Relaxed surfaces of B24N22O2FBr6Sb5 (P1)

Miller indices refer to the conventional cell with roughly a = 4.3 Å, b = 7.0 Å, c = 29.3 Å, alpha = 90.9°, beta = 91.9°, gamma = 84.2°. A slab's termination, or an adsorbate's site, needn't be the most stable one. Unless it was free, the lattice is the bulk crystal's, which may come from another functional.

A (017) slab (72 B, 18 Br, 3 F, 66 N, 6 O and 15 Sb atoms), relaxed in r2SCAN+rVV10 with the first 62 atoms held:
180
Lattice="4.3216 0 0 1.6675 56.8139 0 0 0 25.3909" pbc="T T F"
Sb 3.236 56.07 10.652
Br 4.055 4.668 11.227
Sb 5.464 52.742 11.202
Br 1.938 1.715 11.308
F 2.777 14.669 11.28
Br 0.575 12.182 11.434
B 3.328 15.865 11.446
Br 0.472 8.453 11.496
O 4.692 15.908 11.468
B 1.085 17.079 11.555
N 2.532 17.059 11.56
B 3.249 18.323 11.627
N 4.693 18.327 11.607
B 1.092 19.575 11.687
N 2.532 19.569 11.681
B 3.252 20.817 11.747
N 4.693 20.821 11.744
B 1.092 22.067 11.797
N 2.533 22.068 11.793
B 3.251 23.317 11.843
N 4.693 23.317 11.847
B 1.09 24.567 11.896
N 2.532 24.567 11.89
B 3.251 25.816 11.947
N 4.692 25.817 11.943
B 1.089 27.066 12.001
N 2.53 27.066 11.998
B 3.249 28.315 12.055
N 4.691 28.315 12.052
B 1.088 29.564 12.108
N 2.529 29.564 12.105
B 3.248 30.813 12.162
N 4.69 30.814 12.158
B 1.087 32.063 12.216
N 2.528 32.063 12.213
B 3.247 33.312 12.27
N 4.688 33.312 12.268
B 1.086 34.561 12.322
N 2.527 34.561 12.32
B 3.246 35.81 12.371
N 4.687 35.811 12.369
N 2.526 37.06 12.412
B 5.406 37.061 12.42
B 3.244 38.309 12.474
N 4.686 38.312 12.466
N 2.524 39.554 12.542
B 5.406 39.562 12.54
Sb 5.383 55.337 12.463
Sb 1.799 10.308 12.623
B 3.245 40.797 12.596
N 4.685 40.811 12.617
N 2.523 42.044 12.648
B 5.402 42.057 12.647
B 3.234 43.284 12.693
N 4.68 43.332 12.688
B 5.484 44.517 12.726
Br 4.833 46.354 12.69
O 2.514 44.451 12.773
Br 3.127 49.62 12.761
Sb 3.294 52.164 13.073
Sb 2.222 5.301 14.164
Br 0.387 10.713 14.739
Sb 2.996 50.679 7.445
Br 4.15 5.94 7.775
Sb 4.996 47.315 7.85
Br 3.073 53.18 7.994
Br 4.075 2.23 8.143
F 2.071 8.57 8.109
B 2.621 9.775 8.108
O 3.984 9.825 8.104
B 0.378 10.997 8.104
N 1.825 10.977 8.103
B 2.542 12.241 8.108
N 3.986 12.248 8.087
N 1.824 13.491 8.127
B 4.706 13.495 8.136
B 2.544 14.738 8.186
N 3.985 14.744 8.183
N 1.825 15.991 8.236
B 4.706 15.988 8.239
B 2.543 17.238 8.291
N 3.985 17.241 8.297
N 1.824 18.491 8.345
B 4.704 18.489 8.348
B 2.543 19.738 8.401
N 3.984 19.741 8.399
N 1.823 20.99 8.455
B 4.703 20.988 8.455
B 2.542 22.238 8.51
N 3.983 22.24 8.508
N 1.822 23.49 8.562
B 4.702 23.488 8.562
B 2.541 24.738 8.615
N 3.982 24.74 8.614
N 1.821 25.989 8.666
B 4.701 25.988 8.667
B 2.54 27.237 8.72
N 3.981 27.24 8.719
N 1.82 28.489 8.771
B 4.7 28.488 8.772
B 2.539 29.737 8.825
N 3.98 29.74 8.824
N 1.819 30.988 8.877
B 4.699 30.988 8.879
B 2.538 32.234 8.934
N 3.979 32.241 8.932
N 1.817 33.485 8.987
B 4.698 33.489 8.991
B 2.536 34.728 9.048
N 3.977 34.744 9.05
Sb 1.087 4.19 9.082
N 1.817 35.978 9.108
B 4.694 35.993 9.115
Br 4.127 40.283 9.122
B 2.529 37.221 9.189
N 3.975 37.266 9.172
B 4.776 38.466 9.211
Sb 5.135 49.864 9.221
O 1.807 38.38 9.275
Br 2.866 44.153 9.312
Sb 2.823 46.679 9.7
Br 1.51 14.454 14.435
Sb 4.259 1.852 14.612
F 3.467 20.765 14.768
B 4.016 21.958 14.935
O 1.058 22.004 14.962
Br 2.33 7.675 15.068
Br 1.415 18.166 15.102
B 1.773 23.171 15.066
N 3.22 23.153 15.072
N 1.059 24.418 15.167
B 3.936 24.414 15.163
B 1.777 25.668 15.236
N 3.218 25.66 15.24
N 1.057 26.913 15.298
B 3.938 26.912 15.295
B 1.776 28.163 15.347
N 3.217 28.16 15.348
N 1.056 29.411 15.396
B 3.936 29.411 15.395
B 1.775 30.661 15.444
N 3.216 30.659 15.444
N 1.055 31.909 15.493
B 3.935 31.91 15.493
B 1.773 33.159 15.543
N 3.215 33.158 15.543
N 1.053 34.407 15.595
B 3.934 34.408 15.595
B 1.772 35.658 15.648
N 3.213 35.656 15.648
B 3.932 36.906 15.702
N 5.374 36.905 15.701
Sb 2.75 16.134 15.846
B 1.771 38.156 15.756
N 3.212 38.154 15.757
B 3.931 39.404 15.809
N 5.372 39.403 15.811
Sb 4.356 4.42 15.901
B 1.77 40.653 15.859
N 3.211 40.651 15.86
B 3.93 41.902 15.905
N 5.372 41.901 15.906
N 3.211 43.149 15.949
Br 3.587 55.464 15.897
B 1.769 43.153 15.954
B 3.93 44.4 16.011
N 5.372 44.4 16.006
N 3.21 45.642 16.087
B 1.771 45.652 16.08
B 3.931 46.886 16.139
N 5.371 46.899 16.159
B 1.767 48.146 16.181
N 3.21 48.13 16.19
B 3.922 49.373 16.209
N 5.368 49.417 16.216
B 1.847 50.609 16.247
O 3.2 50.536 16.256
Br 5.514 52.431 16.288
Sb 2.075 1.142 16.428
Br 1.451 15.748 17.989

A (017) slab (72 B, 18 Br, 3 F, 66 N, 6 O and 15 Sb atoms), relaxed in r2SCAN+rVV10 with the first 60 atoms held:
180
Lattice="4.3216 0 0 1.6675 56.8139 0 0 0 23.7245" pbc="T T F"
Sb 3.236 56.07 10.652
Br 4.055 4.668 11.227
Sb 5.464 52.742 11.202
Br 1.938 1.715 11.308
F 2.777 14.669 11.28
Br 0.575 12.182 11.434
B 3.328 15.865 11.446
Br 0.472 8.453 11.496
O 4.692 15.908 11.468
B 1.085 17.079 11.555
N 2.532 17.059 11.56
B 3.249 18.323 11.627
N 4.693 18.327 11.607
B 1.092 19.575 11.687
N 2.532 19.569 11.681
B 3.252 20.817 11.747
N 4.693 20.821 11.744
B 1.092 22.067 11.797
N 2.533 22.068 11.793
B 3.251 23.317 11.843
N 4.693 23.317 11.847
B 1.09 24.567 11.896
N 2.532 24.567 11.89
B 3.251 25.816 11.947
N 4.692 25.817 11.943
B 1.089 27.066 12.001
N 2.53 27.066 11.998
B 3.249 28.315 12.055
N 4.691 28.315 12.052
B 1.088 29.564 12.108
N 2.529 29.564 12.105
B 3.248 30.813 12.162
N 4.69 30.814 12.158
B 1.087 32.063 12.216
N 2.528 32.063 12.213
B 3.247 33.312 12.27
N 4.688 33.312 12.268
B 1.086 34.561 12.322
N 2.527 34.561 12.32
B 3.246 35.81 12.371
N 4.687 35.811 12.369
N 2.526 37.06 12.412
B 5.406 37.061 12.42
B 3.244 38.309 12.474
N 4.686 38.312 12.466
N 2.524 39.554 12.542
B 5.406 39.562 12.54
Sb 5.383 55.337 12.463
Sb 1.799 10.308 12.623
B 3.245 40.797 12.596
N 4.685 40.811 12.617
N 2.523 42.044 12.648
B 5.402 42.057 12.647
B 3.234 43.284 12.693
N 4.68 43.332 12.688
B 5.484 44.517 12.726
Br 4.833 46.354 12.69
O 2.514 44.451 12.773
Br 3.127 49.62 12.761
Sb 3.294 52.164 13.073
Sb 2.747 50.414 7.252
Sb 4.905 47.086 7.836
Br 2.87 52.892 7.792
Br 4.135 6.236 7.868
Br 4.158 2.52 8.06
F 2.048 8.64 8.109
B 2.601 9.843 8.108
O 3.964 9.89 8.105
N 1.805 11.043 8.102
B 0.358 11.062 8.105
B 2.522 12.306 8.11
N 3.965 12.312 8.089
N 1.804 13.554 8.128
B 4.686 13.558 8.137
B 2.524 14.8 8.185
N 3.965 14.806 8.182
B 4.686 16.05 8.236
N 1.805 16.053 8.234
B 2.523 17.299 8.288
N 3.965 17.301 8.294
B 4.684 18.548 8.346
N 1.804 18.55 8.343
Br 4.455 56.062 8.292
B 2.523 19.797 8.401
N 3.964 19.799 8.4
N 1.803 21.048 8.456
B 4.684 21.046 8.457
B 2.523 22.294 8.513
N 3.964 22.297 8.512
N 1.803 23.545 8.566
B 4.683 23.543 8.567
B 2.522 24.793 8.62
N 3.963 24.794 8.619
N 1.802 26.043 8.671
B 4.683 26.042 8.672
B 2.522 27.291 8.725
N 3.963 27.293 8.724
N 1.802 28.542 8.777
B 4.682 28.541 8.778
B 2.521 29.789 8.831
N 3.962 29.792 8.829
N 1.801 31.04 8.883
B 4.682 31.04 8.884
B 2.52 32.286 8.939
N 3.962 32.292 8.937
Sb 1.126 4.446 9.049
N 1.8 33.536 8.991
B 4.681 33.54 8.995
B 2.519 34.779 9.051
N 3.96 34.795 9.053
N 1.8 36.028 9.11
B 4.677 36.044 9.117
Br 4.112 40.334 9.127
Sb 4.9 49.692 9.059
B 2.512 37.271 9.188
N 3.959 37.316 9.172
B 4.759 38.516 9.21
O 1.791 38.43 9.272
Br 2.692 43.967 9.345
Sb 2.739 46.501 9.693
Sb 2.09 5.235 14.061
Sb 4.187 1.774 14.525
Br 0.39 10.642 14.728
Br 1.695 14.227 14.743
F 3.525 20.696 14.783
B 4.074 21.89 14.938
Br 2.28 7.579 15.029
Sb 3.474 16.09 15.042
O 1.116 21.938 14.961
B 1.831 23.105 15.064
N 3.278 23.087 15.069
Br 1.676 17.975 15.227
B 3.993 24.348 15.159
N 1.117 24.353 15.162
B 1.835 25.602 15.231
N 3.276 25.595 15.235
N 1.114 26.848 15.293
B 3.995 26.847 15.291
B 1.833 28.098 15.342
N 3.275 28.095 15.344
N 1.113 29.345 15.393
B 3.993 29.346 15.392
B 1.832 30.595 15.441
N 3.273 30.594 15.441
N 1.111 31.844 15.491
B 3.992 31.844 15.49
B 1.83 33.093 15.541
N 3.272 33.092 15.541
N 1.11 34.342 15.593
B 3.991 34.342 15.592
B 1.829 35.591 15.645
N 3.27 35.59 15.645
N 1.109 36.839 15.699
B 3.989 36.84 15.699
Br 3.601 55.366 15.738
Sb 4.231 4.344 15.801
B 1.828 38.089 15.754
N 3.269 38.088 15.754
B 3.989 39.337 15.809
N 5.429 39.336 15.81
B 1.827 40.586 15.861
N 3.268 40.585 15.863
B 3.988 41.834 15.911
N 5.429 41.834 15.912
B 1.827 43.085 15.962
N 3.268 43.081 15.958
B 3.987 44.331 16.02
N 5.429 44.332 16.015
B 1.828 45.583 16.088
N 3.267 45.574 16.096
B 3.988 46.818 16.142
N 5.428 46.83 16.164
B 1.824 48.078 16.181
N 3.266 48.063 16.188
B 3.977 49.305 16.208
N 5.423 49.349 16.215
B 1.903 50.539 16.244
Sb 2.01 1.043 16.328
O 3.255 50.469 16.259
Br 5.564 52.362 16.277

A (001) slab (24 B, 6 Br, 1 F, 22 N, 2 O and 5 Sb atoms), relaxed in r2SCAN+rVV10 with the first 41 atoms held:
60
Lattice="4.3216 0 0 0.6535 6.9909 0 0 0 41.2407" pbc="T T F"
B 2.885 4.751 12.161
N 4.327 4.751 12.158
B 0.725 3.647 12.746
N 2.166 3.646 12.745
B 2.887 2.54 13.329
N 4.328 2.539 13.327
B 0.726 1.433 13.91
N 2.168 1.431 13.907
B 2.888 0.325 14.49
N 4.329 0.324 14.487
B 1.381 6.209 15.071
N 2.822 6.208 15.068
N 0.662 5.101 15.65
B 3.542 5.102 15.653
B 1.382 3.995 16.234
N 2.823 3.993 16.231
N 0.663 2.886 16.811
B 3.543 2.888 16.815
B 1.383 1.782 17.398
N 2.824 1.779 17.393
N 0.664 0.677 17.983
B 3.544 0.674 17.981
B 2.038 6.562 18.569
N 3.479 6.56 18.565
N 1.318 5.457 19.148
B 4.198 5.455 19.153
N 3.478 4.343 19.723
B 2.038 4.351 19.725
N 1.318 3.232 20.283
B 4.196 3.239 20.303
B 2.031 2.127 20.865
N 3.479 2.112 20.879
B 4.274 1.022 21.38
O 1.316 1.07 21.378
F 4.376 6.895 21.838
Br 2.175 4.822 23.221
Br 2.072 1.63 25.147
Sb 3.398 3.8 25.19
Br 1.986 5.213 26.816
Br 4.192 2.7 28.369
Sb 3.821 0.244 29.037
Br 3.161 0.008 7.087
B 4.469 5.464 8.065
O 1.5 5.422 8.152
N 3.668 4.416 8.642
B 2.222 4.382 8.675
N 1.51 3.279 9.249
B 4.388 3.296 9.25
B 2.232 2.178 9.838
N 3.671 2.205 9.855
N 1.511 1.08 10.423
B 4.393 1.086 10.416
B 2.884 6.962 10.991
N 4.326 6.961 10.985
B 0.724 5.857 11.573
N 2.166 5.851 11.569
Sb 1.648 0.549 30.966
Sb 2.351 4.678 31.274
Sb 4.497 4.988 33.203
Br 4.37 2.543 33.924
